Relaxed point defects in CaB2C6 (Amm2)

Each is one defect in a periodic cell, named by the atoms that it adds and removes. Nearby atoms may have rearranged, and its site needn't be the most stable one. Unless it was free, the lattice is the bulk crystal's, which may come from another functional.

Ca in place of one B atom (B15C48Ca9, charge +1), loosely relaxed in r2SCAN+rVV10:
72
Lattice="-8.8153 -5.1454 0 -8.8153 5.1454 0 0 -5.1454 -9.0129" pbc="T T T"
Ca -8.825 -5.149 -8.97
Ca -4.439 -5.149 -8.813
Ca -13.26 -5.145 -8.677
C -15.53 -3.882 -8.412
C -6.715 -1.262 -8.412
C -6.669 -6.48 -8.23
C -10.989 -6.449 -8.227
C -10.987 -3.85 -8.227
C -2.173 -3.851 -8.233
C -6.669 -3.81 -8.231
C -10.99 -1.303 -8.234
C -15.86 -5.144 -7.784
C -6.737 -7.806 -7.565
C -6.739 -2.48 -7.567
C -10.956 -7.724 -7.501
C -10.962 -5.147 -7.484
C -6.677 -5.143 -7.512
C -2.219 -5.147 -7.488
C -10.956 -2.57 -7.501
Ca -8.722 0.01 -6.155
B -6.646 -5.146 -5.995
B -15.492 -2.84 -6.04
B -10.935 -2.576 -5.967
B -2.122 -2.576 -5.967
B -6.677 -2.308 -6.04
B -10.941 -5.149 -5.945
B -11.194 -0.004 -5.949
C -6.612 -6.548 -5.254
C -6.611 -3.74 -5.255
C -10.956 -6.432 -5.163
C -10.951 -3.863 -5.163
C -2.212 -3.864 -5.169
C -11.029 -1.285 -5.169
C -6.609 -0.869 -5.124
C -6.606 0.872 -5.125
Ca -13.207 -2.664 -4.549
Ca -4.393 -2.489 -4.542
Ca -8.777 -2.76 -4.162
Ca -17.594 -2.383 -4.166
C -6.511 -3.83 -3.822
C -15.323 -1.317 -3.821
C -11.038 -3.875 -3.722
C -11.028 -1.277 -3.718
C -2.224 -1.278 -3.722
C -6.559 -1.184 -3.709
C -6.559 1.186 -3.707
C -11.028 1.268 -3.718
C -6.473 -5.143 -3.129
C -15.31 -2.608 -3.053
C -6.5 -2.533 -3.053
C -11.072 -5.147 -2.991
C -11.054 -2.572 -2.981
C -2.238 -2.576 -2.981
C -11.041 -0.002 -2.991
C -6.536 0.002 -2.9
B -15.176 0.001 -1.608
B -6.479 -2.541 -1.516
B -11.07 -0.003 -1.454
B -2.329 -0.004 -1.46
B -6.471 2.544 -1.516
B -11.065 -2.574 -1.438
B -6.584 0.001 -1.402
B -11.062 2.567 -1.438
C -6.419 -3.853 -0.808
C -15.23 -1.288 -0.808
C -11.062 -3.86 -0.662
C -11.048 -1.288 -0.653
C -6.612 -1.302 -0.652
C -2.247 -1.29 -0.662
C -11.044 1.284 -0.653
C -6.609 1.307 -0.654
Ca -8.748 -5.149 -0.645

Ca in place of one B atom (B15C48Ca9, charge +3), loosely relaxed in r2SCAN+rVV10:
72
Lattice="-8.8153 -5.1454 0 -8.8153 5.1454 0 0 -5.1454 -9.0129" pbc="T T T"
Ca -4.34 -5.178 -8.958
Ca -8.801 0.007 -8.932
C -6.53 -3.969 -8.257
C -15.386 -3.821 -8.32
C -6.593 -1.37 -8.326
C -11.021 -6.41 -8.219
C -6.594 -6.377 -8.241
Ca -8.854 -4.842 -8.217
C -11.142 -3.808 -8.227
C -2.176 -3.813 -8.229
C -10.996 -1.262 -8.232
C -6.554 -7.704 -7.588
C -15.394 -5.17 -7.611
C -6.531 -2.641 -7.595
C -11.019 -7.68 -7.499
C -11.172 -5.111 -7.485
C -2.168 -5.108 -7.494
C -11.068 -2.537 -7.5
C -6.477 -5.172 -7.438
B -6.489 -2.632 -6.059
B -6.596 -0.025 -6.087
B -15.357 -2.565 -6.044
B -11.082 -2.536 -5.973
B -2.212 -2.539 -5.969
B -10.968 0.034 -5.95
B -6.457 -5.174 -5.92
B -11.153 -5.115 -5.945
C -15.393 -3.884 -5.306
C -6.596 -1.314 -5.322
C -6.551 -6.467 -5.178
C -11.03 -6.394 -5.168
C -6.477 -3.876 -5.183
C -11.122 -3.829 -5.168
C -2.176 -3.826 -5.167
C -10.941 -1.253 -5.174
Ca -8.804 -2.87 -4.843
Ca -8.816 -7.679 -4.492
Ca -4.36 -2.529 -4.372
Ca -13.167 -2.504 -4.317
C -6.668 -1.303 -3.875
C -6.633 1.269 -3.858
C -6.59 -3.883 -3.744
C -10.985 -3.847 -3.728
C -15.419 -1.316 -3.737
C -10.915 -1.242 -3.735
C -2.176 -1.241 -3.726
C -10.976 1.313 -3.726
C -6.924 -0.012 -3.337
C -6.608 -5.167 -3.026
C -10.982 -5.109 -2.999
C -15.458 -2.648 -3.041
C -10.878 -2.541 -2.987
C -6.678 -2.54 -3.047
C -2.163 -2.536 -2.984
C -10.957 0.04 -2.993
Ca -8.761 -1.046 -2.172
B -6.576 -2.381 -1.496
B -15.44 -0.027 -1.514
B -2.155 0.036 -1.463
B -6.652 2.306 -1.503
B -10.929 -2.543 -1.435
B -10.996 0.053 -1.444
B -11.013 2.609 -1.441
C -10.983 -3.823 -0.66
C -6.58 -3.771 -0.748
C -15.447 -1.426 -0.749
C -2.165 -1.252 -0.661
C -6.672 -0.909 -0.654
C -6.662 0.859 -0.666
C -11.079 1.331 -0.651
C -10.893 -1.243 -0.65
Ca -13.222 -0.094 -0.029

Ca in place of one B atom (B15C48Ca9, charge -1), loosely relaxed in r2SCAN+rVV10:
72
Lattice="-8.8153 -5.1454 0 -8.8153 5.1454 0 0 -5.1454 -9.0129" pbc="T T T"
Ca -8.837 -5.152 -8.991
Ca -4.473 -5.149 -8.822
Ca -13.264 -5.139 -8.705
C -15.545 -3.886 -8.405
C -6.734 -1.254 -8.404
C -6.684 -6.48 -8.231
C -11.005 -6.445 -8.231
C -11.001 -3.845 -8.23
C -6.688 -3.808 -8.229
C -2.208 -3.847 -8.239
C -11.019 -1.297 -8.238
C -15.871 -5.141 -7.752
C -6.735 -7.804 -7.563
C -6.741 -2.481 -7.566
C -10.968 -7.719 -7.506
C -10.965 -5.142 -7.488
C -6.698 -5.142 -7.508
C -2.217 -5.142 -7.492
C -10.964 -2.566 -7.506
Ca -8.69 -0.081 -6.066
B -6.633 -5.144 -5.994
B -15.497 -2.844 -6.037
B -10.907 -2.569 -5.969
B -2.084 -2.575 -5.972
B -6.675 -2.308 -6.036
B -10.944 -5.144 -5.949
B -11.188 0.002 -5.948
C -6.587 -6.551 -5.253
C -6.564 -3.734 -5.255
C -10.943 -6.428 -5.167
C -10.966 -3.858 -5.168
C -2.199 -3.861 -5.174
C -11.036 -1.278 -5.172
C -6.5 -0.845 -5.126
C -6.515 0.855 -5.127
Ca -13.197 -2.649 -4.577
Ca -4.367 -2.466 -4.568
Ca -8.755 -2.957 -4.063
Ca -17.573 -2.36 -4.133
C -6.437 -3.822 -3.826
C -15.288 -1.316 -3.823
C -11.076 -3.868 -3.732
C -11.031 -1.273 -3.724
C -2.222 -1.273 -3.729
C -6.522 -1.18 -3.715
C -6.524 1.187 -3.711
C -11.026 1.275 -3.725
C -6.468 -5.14 -3.128
C -15.281 -2.607 -3.054
C -6.451 -2.526 -3.054
C -11.077 -5.142 -2.995
C -11.076 -2.568 -2.987
C -2.241 -2.571 -2.987
C -11.038 0.003 -2.996
C -6.535 0.005 -2.901
B -15.208 0.002 -1.605
B -6.497 -2.542 -1.52
B -11.068 0.002 -1.461
B -2.362 0.001 -1.462
B -6.496 2.548 -1.517
B -11.075 -2.57 -1.446
B -6.612 0.004 -1.405
B -11.063 2.573 -1.446
C -6.447 -3.855 -0.802
C -15.261 -1.283 -0.8
C -11.119 -3.857 -0.665
C -11.051 -1.285 -0.662
C -6.641 -1.303 -0.658
C -2.292 -1.283 -0.665
C -11.044 1.29 -0.663
C -6.641 1.31 -0.659
Ca -8.784 -5.137 -0.633

Ca in place of one B atom (B15C48Ca9, charge +2, atomic moments summing to 0.6 μB), loosely relaxed in r2SCAN+rVV10:
72
Lattice="-8.8153 -5.1454 0 -8.8153 5.1454 0 0 -5.1454 -9.0129" pbc="T T T"
Ca -4.352 -5.171 -8.991
Ca -8.801 0.003 -8.919
C -6.529 -3.971 -8.252
C -15.394 -3.83 -8.323
C -6.603 -1.372 -8.331
C -11.019 -6.41 -8.222
C -6.584 -6.383 -8.235
Ca -8.837 -4.869 -8.181
C -11.138 -3.81 -8.229
C -2.18 -3.812 -8.231
C -11.005 -1.263 -8.233
C -6.562 -7.706 -7.585
C -15.392 -5.174 -7.619
C -6.545 -2.644 -7.591
C -11.025 -7.68 -7.503
C -11.179 -5.112 -7.485
C -2.182 -5.108 -7.493
C -11.063 -2.538 -7.502
C -6.456 -5.174 -7.432
B -15.359 -2.57 -6.054
B -6.495 -2.631 -6.063
B -6.569 -0.027 -6.089
B -11.069 -2.537 -5.974
B -2.224 -2.539 -5.97
B -10.979 0.035 -5.952
B -6.465 -5.176 -5.917
B -11.151 -5.115 -5.946
C -15.373 -3.879 -5.314
C -6.585 -1.32 -5.325
C -6.562 -6.467 -5.179
C -11.041 -6.395 -5.168
C -6.491 -3.879 -5.181
C -11.104 -3.827 -5.168
C -2.185 -3.825 -5.167
C -10.946 -1.252 -5.175
Ca -8.785 -2.85 -4.835
Ca -8.801 -7.671 -4.516
Ca -13.187 -2.508 -4.331
Ca -4.39 -2.539 -4.341
C -6.668 -1.304 -3.886
C -6.629 1.261 -3.875
C -6.606 -3.884 -3.746
C -10.976 -3.845 -3.728
C -15.425 -1.321 -3.74
C -10.912 -1.241 -3.735
C -2.178 -1.241 -3.726
C -10.978 1.315 -3.727
C -6.777 -0.017 -3.307
C -6.621 -5.169 -3.033
C -10.977 -5.109 -2.999
C -15.459 -2.654 -3.04
C -10.86 -2.538 -2.989
C -6.696 -2.539 -3.041
C -2.163 -2.536 -2.986
C -10.959 0.04 -2.991
Ca -8.73 -0.943 -2.153
B -6.597 -2.384 -1.497
B -15.45 -0.032 -1.521
B -2.153 0.036 -1.467
B -6.675 2.299 -1.51
B -10.907 -2.541 -1.438
B -11.005 0.051 -1.444
B -11.017 2.609 -1.444
C -15.459 -1.429 -0.752
C -10.972 -3.822 -0.661
C -6.596 -3.781 -0.748
C -2.174 -1.251 -0.663
C -10.885 -1.243 -0.652
C -6.685 0.852 -0.654
C -11.082 1.332 -0.652
C -6.687 -0.909 -0.638
Ca -13.233 -0.091 -0.018

Ca in place of one C atom (B16C47Ca9, charge +2), loosely relaxed in r2SCAN+rVV10:
72
Lattice="-8.8153 -5.1454 0 -8.8153 5.1454 0 0 -5.1454 -9.0129" pbc="T T T"
Ca -8.828 -5.134 -8.988
Ca -4.395 -5.101 -8.823
Ca -13.22 -5.025 -8.828
C -6.653 -6.451 -8.278
C -15.528 -3.857 -8.346
C -6.623 -3.853 -8.262
C -6.595 -1.311 -8.283
C -10.991 -6.439 -8.236
C -10.985 -3.851 -8.234
C -2.117 -3.852 -8.242
C -11.015 -1.315 -8.235
C -6.681 -7.765 -7.571
C -15.481 -5.115 -7.561
C -10.941 -7.717 -7.501
C -6.636 -5.166 -7.53
C -2.119 -5.155 -7.495
C -10.976 -5.146 -7.492
C -10.98 -2.575 -7.505
C -6.607 -2.566 -7.547
Ca -8.796 1.234 -6.563
B -6.574 -5.2 -5.996
B -15.283 -2.704 -6.036
B -10.957 -2.575 -5.971
B -2.185 -2.561 -5.957
B -6.597 -2.527 -6.02
B -6.383 0.117 -6.038
B -10.981 -5.145 -5.95
B -11.028 -0.013 -5.944
C -6.445 -6.548 -5.22
C -11.083 -6.424 -5.163
C -10.9 -3.861 -5.165
C -6.627 -3.862 -5.23
C -2.136 -3.858 -5.164
C -11.036 -1.291 -5.166
C -6.498 -1.171 -5.226
Ca -13.174 -2.837 -4.412
Ca -4.398 -2.676 -4.437
Ca -8.792 -2.478 -4.385
Ca -8.777 -6.951 -3.916
C -6.595 -3.873 -3.79
C -15.241 -1.303 -3.784
C -6.582 -1.248 -3.787
C -10.953 -3.872 -3.724
C -11.028 -1.273 -3.722
C -2.319 -1.275 -3.724
C -10.987 1.274 -3.718
C -6.818 1.299 -3.669
C -6.532 -5.158 -3.068
C -6.606 -2.562 -3.055
C -6.66 0.018 -3.072
C -11.055 -5.148 -2.992
C -15.349 -2.579 -3.045
C -10.991 -2.572 -2.986
C -2.267 -2.573 -2.986
C -11.024 0.004 -2.996
B -6.655 -2.571 -1.521
B -15.353 -0.01 -1.543
B -11.042 -0.002 -1.464
B -6.602 0.005 -1.498
B -2.29 0 -1.464
B -6.506 2.561 -1.472
B -10.999 -2.575 -1.444
B -11.101 2.568 -1.446
C -6.695 -3.866 -0.761
C -10.973 -3.862 -0.667
C -15.298 -1.287 -0.714
C -11.033 -1.288 -0.66
C -6.623 -1.298 -0.717
C -2.323 -1.294 -0.663
C -11.014 1.288 -0.663
C -6.604 1.284 -0.699
Ca -8.825 4.812 -0.349

Ca in place of one C atom (B16C47Ca9, charge +4), loosely relaxed in r2SCAN+rVV10:
72
Lattice="-8.8153 -5.1454 0 -8.8153 5.1454 0 0 -5.1454 -9.0129" pbc="T T T"
Ca -8.839 -5.107 -8.986
Ca -13.152 -5.109 -8.862
Ca -4.352 -5.052 -8.785
C -6.617 -6.427 -8.26
C -2.09 -3.857 -8.26
C -15.448 -3.844 -8.313
C -6.58 -1.3 -8.256
C -10.963 -6.444 -8.249
C -10.995 -3.851 -8.244
C -6.62 -3.839 -8.246
C -11.033 -1.318 -8.248
C -6.609 -7.74 -7.554
C -10.925 -7.72 -7.516
C -2.082 -5.16 -7.511
C -15.432 -5.11 -7.537
C -10.978 -5.149 -7.504
C -6.636 -5.146 -7.515
C -11.005 -2.578 -7.517
C -6.617 -2.554 -7.53
Ca -8.805 -8.954 -6.758
B -6.629 -5.169 -5.984
B -11.034 -5.149 -5.965
B -15.359 -2.577 -6.038
B -11.016 -2.575 -5.986
B -2.144 -2.558 -5.97
B -6.629 -2.532 -6.007
B -10.942 -0.011 -5.956
B -6.495 0.031 -6.018
C -6.559 -6.501 -5.187
C -11.111 -6.427 -5.176
C -10.997 -3.863 -5.182
C -6.655 -3.85 -5.212
C -2.017 -3.854 -5.168
C -11.037 -1.285 -5.179
C -6.555 -1.202 -5.195
Ca -4.361 -2.757 -4.578
Ca -8.854 -2.545 -4.483
Ca -13.148 -2.677 -4.381
Ca -8.901 -7.231 -3.902
C -6.614 -3.855 -3.782
C -6.568 -1.275 -3.754
C -10.997 -3.875 -3.74
C -15.329 -1.27 -3.745
C -11.009 -1.275 -3.735
C -2.366 -1.274 -3.737
C -10.983 1.273 -3.724
C -6.605 1.285 -3.609
C -11.088 -5.151 -3.008
C -6.555 -5.143 -3.047
C -15.349 -2.567 -3.008
C -10.977 -2.575 -3
C -6.595 -2.553 -3.047
C -2.348 -2.577 -2.994
C -11.014 0.002 -3.007
C -6.579 0.019 -3.034
B -10.948 -2.579 -1.459
B -6.618 -2.559 -1.482
B -15.338 0.005 -1.499
B -11.02 -0.004 -1.475
B -6.565 0.014 -1.46
B -2.304 -0.005 -1.478
B -11.175 2.564 -1.453
B -6.504 2.576 -1.439
C -10.932 -3.869 -0.684
C -6.652 -3.859 -0.717
C -15.295 -1.273 -0.689
C -10.981 -1.292 -0.674
C -6.59 -1.281 -0.688
C -2.379 -1.296 -0.672
C -11.026 1.287 -0.674
C -6.58 1.296 -0.674
Ca -8.867 4.692 -0.369

Ca in place of one C atom (B16C47Ca9, charge -2), loosely relaxed in r2SCAN+rVV10:
72
Lattice="-8.8153 -5.1454 0 -8.8153 5.1454 0 0 -5.1454 -9.0129" pbc="T T T"
Ca -4.392 -5.047 -8.881
Ca -13.776 -4.289 -8.577
C -10.912 -6.499 -8.253
C -6.435 -6.348 -8.259
C -6.545 -3.801 -8.298
C -11.117 -1.368 -8.251
C -6.648 -1.298 -8.298
Ca -8.404 -7.954 -8.208
C -11.106 -3.924 -8.247
C -2.108 -3.923 -8.248
C -6.097 -7.536 -7.568
C -15.812 -5.268 -7.561
C -6.57 -2.559 -7.564
C -10.918 -7.78 -7.514
C -10.997 -5.208 -7.509
C -2.174 -5.216 -7.506
C -6.59 -5.057 -7.548
C -11.052 -2.641 -7.519
B -15.201 -2.507 -6.066
B -6.766 0.022 -6.052
B -10.978 -5.209 -5.97
B -6.548 -5.098 -6.011
B -10.981 -2.638 -5.988
B -2.114 -2.639 -5.979
B -6.607 -2.55 -6.035
B -10.968 -0.066 -5.965
C -15.382 -3.826 -5.278
C -10.951 -6.492 -5.183
C -6.492 -6.385 -5.229
C -10.991 -3.922 -5.182
C -2.137 -3.925 -5.178
C -6.571 -3.828 -5.221
C -10.97 -1.346 -5.18
C -6.658 -1.268 -5.233
Ca -4.403 -2.57 -4.452
Ca -13.151 -2.584 -4.395
Ca -8.768 -2.628 -4.43
Ca -8.735 2.591 -4.307
C -6.584 -3.855 -3.783
C -15.327 -1.254 -3.802
C -6.612 -1.242 -3.786
C -6.549 1.292 -3.826
C -10.974 -3.936 -3.741
C -10.947 -1.334 -3.739
C -2.199 -1.338 -3.744
C -11 1.207 -3.739
C -6.558 -5.134 -3.081
C -15.298 -2.56 -3.062
C -6.617 0.03 -3.069
C -11.026 -5.209 -3.01
C -10.918 -2.636 -2.991
C -6.606 -2.556 -3.03
C -2.243 -2.636 -2.997
C -10.984 -0.064 -3.003
B -15.549 -0.005 -1.562
B -10.817 -2.635 -1.456
B -6.827 -2.581 -1.476
B -11.028 -0.075 -1.467
B -2.261 -0.065 -1.483
B -6.609 0.015 -1.528
B -11.204 2.501 -1.463
B -6.432 2.599 -1.52
C -7.295 -3.934 -0.936
C -10.894 -3.929 -0.675
C -2.411 -1.352 -0.68
C -15.321 -1.271 -0.728
C -10.788 -1.344 -0.667
C -6.696 -1.258 -0.696
C -11.188 1.212 -0.674
C -6.489 1.312 -0.732
Ca -8.863 4.578 -0.176
Ca -8.805 0.443 -0.007

Ca in place of one C atom (B16C47Ca9, charge +3, atomic moments summing to 0.5 μB), loosely relaxed in r2SCAN+rVV10:
72
Lattice="-8.8153 -5.1454 0 -8.8153 5.1454 0 0 -5.1454 -9.0129" pbc="T T T"
Ca -8.83 -5.116 -8.97
Ca -13.189 -5.076 -8.858
Ca -4.378 -5.084 -8.803
C -6.629 -6.446 -8.259
C -15.478 -3.857 -8.322
C -2.12 -3.847 -8.256
C -6.589 -1.309 -8.263
C -10.986 -6.432 -8.246
C -6.619 -3.852 -8.247
C -10.995 -3.845 -8.242
C -11.026 -1.307 -8.245
C -6.626 -7.76 -7.553
C -10.946 -7.71 -7.514
C -6.635 -5.161 -7.515
C -15.45 -5.117 -7.538
C -10.987 -5.139 -7.499
C -2.1 -5.149 -7.506
C -10.996 -2.569 -7.516
C -6.615 -2.565 -7.534
Ca -8.812 -8.966 -6.73
B -6.609 -5.187 -5.982
B -11.025 -5.138 -5.959
B -15.365 -2.65 -6.017
B -10.987 -2.567 -5.985
B -2.17 -2.551 -5.967
B -6.617 -2.538 -6.009
B -10.971 -0.004 -5.951
B -6.488 0.067 -6.008
C -6.535 -6.528 -5.195
C -11.103 -6.417 -5.172
C -10.969 -3.852 -5.176
C -6.634 -3.862 -5.211
C -2.05 -3.846 -5.17
C -11.023 -1.281 -5.175
C -6.552 -1.199 -5.201
Ca -4.382 -2.708 -4.513
Ca -13.16 -2.677 -4.427
Ca -8.819 -2.527 -4.424
Ca -8.837 -7.211 -3.954
C -6.603 -3.872 -3.775
C -15.294 -1.29 -3.758
C -6.569 -1.275 -3.762
C -10.989 -3.866 -3.735
C -11.01 -1.265 -3.731
C -2.342 -1.266 -3.733
C -10.972 1.281 -3.724
C -6.606 1.275 -3.623
C -6.543 -5.156 -3.05
C -11.073 -5.142 -3.003
C -15.33 -2.579 -3.022
C -10.989 -2.565 -2.997
C -6.593 -2.567 -3.042
C -2.307 -2.568 -2.994
C -11.013 0.011 -3.004
C -6.586 0.002 -3.044
B -10.978 -2.569 -1.456
B -6.632 -2.573 -1.495
B -15.339 -0.006 -1.516
B -11.027 0.005 -1.471
B -6.58 0.001 -1.469
B -2.304 0.005 -1.475
B -11.138 2.574 -1.453
B -6.503 2.562 -1.448
C -10.964 -3.857 -0.68
C -6.665 -3.868 -0.732
C -15.301 -1.284 -0.696
C -11.008 -1.283 -0.671
C -6.609 -1.299 -0.693
C -2.352 -1.288 -0.671
C -11.02 1.296 -0.671
C -6.585 1.283 -0.681
Ca -8.841 4.739 -0.396

Ca in place of one C atom (B16C47Ca9, charge -1, atomic moments summing to 0.5 μB), loosely relaxed in r2SCAN+rVV10:
72
Lattice="-8.8153 -5.1454 0 -8.8153 5.1454 0 0 -5.1454 -9.0129" pbc="T T T"
Ca -8.811 -4.735 -9.012
Ca -4.395 -5.045 -8.887
Ca -13.757 -4.265 -8.564
C -10.921 -6.505 -8.25
C -6.466 -6.341 -8.263
C -6.553 -3.794 -8.301
C -6.612 -1.294 -8.305
Ca -8.408 -8.002 -8.21
C -11.103 -3.929 -8.246
C -2.11 -3.931 -8.247
C -11.105 -1.374 -8.247
C -6.115 -7.527 -7.561
C -15.798 -5.284 -7.554
C -6.589 -5.052 -7.552
C -6.575 -2.553 -7.569
C -10.929 -7.788 -7.51
C -11.015 -5.215 -7.51
C -2.163 -5.225 -7.508
C -11.051 -2.648 -7.518
B -15.227 -2.497 -6.067
B -10.987 -5.215 -5.968
B -6.562 -5.086 -6.013
B -10.981 -2.642 -5.984
B -2.116 -2.645 -5.976
B -6.612 -2.537 -6.036
B -10.959 -0.072 -5.964
B -6.757 0.042 -6.048
C -15.373 -3.813 -5.271
C -10.954 -6.498 -5.18
C -6.543 -6.376 -5.235
C -10.997 -3.928 -5.181
C -2.136 -3.932 -5.177
C -6.566 -3.816 -5.227
C -10.964 -1.351 -5.179
C -6.665 -1.252 -5.236
Ca -4.401 -2.562 -4.457
Ca -13.162 -2.563 -4.411
Ca -8.771 -2.64 -4.428
Ca -8.742 2.557 -4.304
C -6.578 -3.84 -3.784
C -15.347 -1.239 -3.807
C -6.617 -1.235 -3.788
C -6.552 1.302 -3.82
C -10.979 -3.938 -3.738
C -10.949 -1.341 -3.734
C -2.196 -1.342 -3.739
C -11.001 1.2 -3.736
C -6.548 -5.119 -3.083
C -15.306 -2.542 -3.064
C -6.621 0.038 -3.072
C -11.021 -5.213 -3.008
C -10.922 -2.64 -2.991
C -2.243 -2.641 -2.997
C -6.616 -2.543 -3.031
C -10.989 -0.07 -3.001
B -15.492 0.01 -1.559
B -10.82 -2.642 -1.453
B -6.84 -2.573 -1.476
B -11.029 -0.08 -1.465
B -2.261 -0.07 -1.481
B -6.628 0.029 -1.53
B -11.202 2.496 -1.461
B -6.406 2.61 -1.522
C -7.24 -3.931 -0.912
C -10.891 -3.938 -0.674
C -10.8 -1.351 -0.665
C -2.411 -1.357 -0.677
C -15.251 -1.257 -0.729
C -6.722 -1.246 -0.701
C -11.183 1.208 -0.675
C -6.498 1.325 -0.737
Ca -8.831 4.52 -0.216

B in place of one Ca atom (B17C48Ca7, charge +1), loosely relaxed in r2SCAN+rVV10:
72
Lattice="-8.8153 -5.1454 0 -8.8153 5.1454 0 0 -5.1454 -9.0129" pbc="T T T"
Ca -13.384 -5.146 -8.755
C -6.64 -6.46 -8.369
C -6.641 -3.848 -8.371
C -15.803 -3.871 -8.322
C -6.979 -1.294 -8.327
C -11.107 -6.441 -8.146
C -11.099 -3.844 -8.146
C -2.017 -3.845 -8.139
C -10.82 -1.293 -8.135
C -6.72 -7.748 -7.643
C -15.709 -5.153 -7.6
C -6.57 -5.153 -7.638
C -6.719 -2.558 -7.646
C -11.035 -7.712 -7.416
C -11.089 -5.139 -7.406
C -2.066 -5.139 -7.416
C -11.025 -2.567 -7.417
B -6.527 -5.153 -6.086
B -15.369 -2.592 -6.102
B -6.566 -2.571 -6.103
B -6.637 -0.008 -6.073
B -11.027 -5.142 -5.86
B -11.069 -2.572 -5.886
B -2.255 -2.567 -5.885
B -11.004 0.005 -5.881
C -6.522 -6.445 -5.304
C -15.384 -3.869 -5.291
C -6.543 -3.859 -5.302
C -6.573 -1.292 -5.292
C -11.013 -6.418 -5.072
C -11.012 -3.863 -5.072
C -2.21 -3.856 -5.085
C -11.025 -1.278 -5.087
Ca -8.794 -7.765 -4.65
Ca -8.801 -2.532 -4.628
Ca -13.179 -2.635 -4.277
Ca -4.362 -2.527 -4.278
C -6.623 -3.871 -3.867
C -15.43 -1.293 -3.867
C -6.611 -1.283 -3.846
C -6.61 1.264 -3.846
C -10.833 -3.876 -3.631
C -10.993 -1.275 -3.634
C -2.011 -1.264 -3.631
C -10.991 1.281 -3.635
C -6.636 -5.153 -3.14
C -15.517 -2.572 -3.113
C -6.703 -2.588 -3.112
C -6.601 -0.008 -3.121
C -10.609 -5.139 -2.905
C -10.887 -2.569 -2.889
C -2.059 -2.565 -2.889
C -11.045 0.005 -2.91
B -6.903 -2.599 -1.577
B -15.555 -0.008 -1.637
B -6.584 -0.011 -1.588
B -6.898 2.578 -1.579
B -11.19 0.004 -1.385
B -10.906 -2.571 -1.344
B -1.472 0.006 -1.325
B -10.878 2.576 -1.343
B -8.361 -5.145 -1.06
C -7.223 -3.896 -0.793
C -16.014 -1.264 -0.795
C -6.638 -1.318 -0.796
C -6.644 1.299 -0.798
C -11.17 -1.289 -0.579
C -11.154 1.3 -0.578
C -10.662 -3.83 -0.546
C -1.819 -1.305 -0.544
Ca -4.195 -0.001 -0.068
Ca -8.903 -0.012 -0.025

B in place of one Ca atom (B17C48Ca7, charge -1), loosely relaxed in r2SCAN+rVV10:
72
Lattice="-8.8153 -5.1454 0 -8.8153 5.1454 0 0 -5.1454 -9.0129" pbc="T T T"
Ca -13.257 -5.138 -8.963
Ca -4.471 -5.151 -8.93
Ca -8.806 -5.143 -8.938
C -6.636 -6.453 -8.261
C -11.036 -6.446 -8.264
C -15.445 -3.86 -8.269
C -11.031 -3.847 -8.264
C -6.633 -3.84 -8.261
C -6.626 -1.287 -8.27
C -2.247 -3.836 -8.243
C -11.053 -1.31 -8.245
C -11.054 -7.718 -7.53
C -6.614 -7.723 -7.536
C -15.433 -5.144 -7.536
C -11.038 -5.144 -7.531
C -6.635 -5.144 -7.52
C -2.179 -5.143 -7.53
C -11.043 -2.569 -7.531
C -6.612 -2.566 -7.536
B -11.041 -5.146 -5.986
B -6.618 -5.146 -5.983
B -15.414 -2.575 -6.007
B -11.023 -2.572 -5.999
B -6.595 -2.572 -6.007
B -2.217 -2.574 -5.998
B -10.981 -0.001 -5.98
B -6.595 -0.001 -5.998
C -11.034 -6.43 -5.202
C -6.608 -6.429 -5.203
C -15.405 -3.862 -5.203
C -11.024 -3.859 -5.202
C -6.607 -3.861 -5.203
C -2.187 -3.862 -5.201
C -11.001 -1.281 -5.201
C -6.585 -1.281 -5.203
Ca -8.773 -2.575 -4.464
Ca -8.778 2.577 -4.46
Ca -13.245 -2.556 -4.414
Ca -4.434 -2.594 -4.409
C -11.019 -3.872 -3.761
C -6.611 -3.877 -3.755
C -15.426 -1.271 -3.755
C -10.998 -1.277 -3.756
C -6.602 -1.273 -3.757
C -2.209 -1.277 -3.761
C -11.001 1.273 -3.757
C -6.603 1.272 -3.757
C -11.052 -5.144 -3.041
C -6.615 -5.144 -3.024
C -15.422 -2.571 -3.014
C -10.994 -2.573 -3.015
C -6.609 -2.571 -3.013
C -2.185 -2.569 -3.015
C -10.999 0.001 -3.03
C -6.616 0.001 -3.028
B -10.976 -2.576 -1.478
B -6.609 -2.582 -1.468
B -15.455 0 -1.479
B -11.017 -0.001 -1.498
B -6.641 -0.001 -1.494
B -2.27 -0.002 -1.52
B -10.988 2.573 -1.478
B -6.6 2.581 -1.468
C -10.978 -3.87 -0.682
C -6.593 -3.859 -0.688
C -15.399 -1.285 -0.688
C -11.021 -1.29 -0.695
C -6.642 -1.288 -0.694
C -2.184 -1.275 -0.685
C -11.02 1.291 -0.695
C -6.637 1.29 -0.694
B -0.877 0.014 -0.274
